Relaxed surfaces of Na2Pt3P (P4332)

Miller indices refer to the conventional cell with roughly a = 7.3 Å. A slab's termination, or an adsorbate's site, needn't be the most stable one. Unless it was free, the lattice is the bulk crystal's, which may come from another functional.

A (110) slab with OH added as an adsorbate (1 H, 16 Na, 1 O, 8 P and 24 Pt atoms), relaxed in RPBE with the first 33 atoms held:
50
Lattice="7.4263 0 0 0 10.5023 0 0 0 24.8763" pbc="T T F"
Na 4.705 4.735 5.982
Na 0.864 8.393 5.982
Pt 1.719 5.768 6.686
Pt 3.851 7.36 6.686
Na 2.043 2.792 6.787
Na 3.526 10.336 6.787
P 6.498 1.313 7.433
Pt 6.889 3.694 7.551
Pt 6.107 9.434 7.551
Pt 6.498 6.564 7.655
Pt 0.949 0.452 8.5
Pt 4.621 2.174 8.5
P 0.844 5.266 8.704
P 4.726 7.862 8.704
Pt 2.785 6.564 9.459
Pt 2.444 3.705 9.643
Pt 3.125 9.423 9.643
Na 5.221 4.9 9.697
Na 0.349 8.227 9.697
P 2.785 1.313 9.795
Na 5.826 0.001 10.27
Na 7.169 2.625 10.27
Pt 0.585 5.46 11.019
Pt 4.984 7.668 11.019
Pt 1.271 0.209 11.357
Pt 4.299 2.417 11.357
Na 3.456 5.252 12.107
Na 2.113 7.876 12.107
P 6.498 6.564 12.581
Na 1.508 2.976 12.679
Pt 6.157 4.172 12.734
Pt 6.839 8.956 12.734
Na 4.062 10.152 12.679
Pt 6.477 1.321 12.928
P 1.019 -0.001 13.668
P 4.57 2.607 13.681
Pt 0.932 5.713 13.808
Pt 4.632 7.405 13.809
Pt 2.763 1.306 14.755
Pt 3.251 4.201 14.839
Pt 2.383 8.949 14.807
P 2.767 6.569 14.901
Pt 0.099 0.61 15.62
Pt 5.288 2.074 15.741
Na 0.548 3.461 15.827
Na 7.258 7.908 15.815
Na 4.718 9.624 16.598
Na 4.811 5.737 16.891
O 5.736 7.683 17.488
H 6.107 7.828 18.371

A (110) slab with OH added as an adsorbate (1 H, 16 Na, 1 O, 8 P and 24 Pt atoms), relaxed in RPBE with the first 33 atoms held:
50
Lattice="7.4263 0 0 0 10.5023 0 0 0 24.8763" pbc="T T F"
Na 4.705 4.735 5.982
Na 0.864 8.393 5.982
Pt 1.719 5.768 6.686
Pt 3.851 7.36 6.686
Na 2.043 2.792 6.787
Na 3.526 10.336 6.787
P 6.498 1.313 7.433
Pt 6.889 3.694 7.551
Pt 6.107 9.434 7.551
Pt 6.498 6.564 7.655
Pt 0.949 0.452 8.5
Pt 4.621 2.174 8.5
P 0.844 5.266 8.704
P 4.726 7.862 8.704
Pt 2.785 6.564 9.459
Pt 2.444 3.705 9.643
Pt 3.125 9.423 9.643
Na 5.221 4.9 9.697
Na 0.349 8.227 9.697
P 2.785 1.313 9.795
Na 5.826 0.001 10.27
Na 7.169 2.625 10.27
Pt 0.585 5.46 11.019
Pt 4.984 7.668 11.019
Pt 1.271 0.209 11.357
Pt 4.299 2.417 11.357
Na 3.456 5.252 12.107
Na 2.113 7.876 12.107
P 6.498 6.564 12.581
Na 1.508 2.976 12.679
Pt 6.157 4.172 12.734
Pt 6.839 8.956 12.734
Na 4.062 10.152 12.679
Pt 6.524 1.306 12.92
P 1.018 0.041 13.678
P 4.512 2.632 13.672
Pt 4.643 7.405 13.845
Pt 0.895 5.704 13.867
Pt 2.766 1.316 14.708
Pt 3.128 4.186 14.815
Pt 2.377 8.915 14.816
P 2.775 6.561 14.939
Pt 5.536 1.978 15.554
Na 5.713 5.013 15.579
Na 7.205 7.909 15.737
Pt 0.236 0.271 15.769
Na 0.894 3.055 16.242
Na 4.488 9.945 16.588
O 6.606 9.507 17.312
H 7.066 9.679 18.147

A (110) slab (16 Na, 8 P and 24 Pt atoms), relaxed in RPBE with the first 33 atoms held:
48
Lattice="7.4263 0 0 0 10.5023 0 0 0 24.8763" pbc="T T F"
Na 4.705 4.735 5.982
Na 0.864 8.393 5.982
Pt 1.719 5.768 6.686
Pt 3.851 7.36 6.686
Na 2.043 2.792 6.787
Na 3.526 10.336 6.787
P 6.498 1.313 7.433
Pt 6.889 3.694 7.551
Pt 6.107 9.434 7.551
Pt 6.498 6.564 7.655
Pt 0.949 0.452 8.5
Pt 4.621 2.174 8.5
P 0.844 5.266 8.704
P 4.726 7.862 8.704
Pt 2.785 6.564 9.459
Pt 2.444 3.705 9.643
Pt 3.125 9.423 9.643
Na 5.221 4.9 9.697
Na 0.349 8.227 9.697
P 2.785 1.313 9.795
Na 5.826 0.001 10.27
Na 7.169 2.625 10.27
Pt 0.585 5.46 11.019
Pt 4.984 7.668 11.019
Pt 1.271 0.209 11.357
Pt 4.299 2.417 11.357
Na 3.456 5.252 12.107
Na 2.113 7.876 12.107
P 6.498 6.564 12.581
Na 1.508 2.976 12.679
Pt 6.157 4.172 12.734
Pt 6.839 8.956 12.734
Na 4.062 10.152 12.679
Pt 6.491 1.313 12.922
P 1.018 0.011 13.671
P 4.558 2.607 13.672
Pt 0.911 5.703 13.873
Pt 4.661 7.426 13.872
Pt 2.782 1.313 14.719
Pt 3.182 4.179 14.827
Pt 2.393 8.945 14.822
P 2.788 6.561 14.944
Na 5.752 5.102 15.584
Na 7.242 8.049 15.586
Pt 0.118 0.531 15.673
Pt 5.414 2.133 15.703
Na 0.978 3.156 16.373
Na 4.583 9.99 16.378
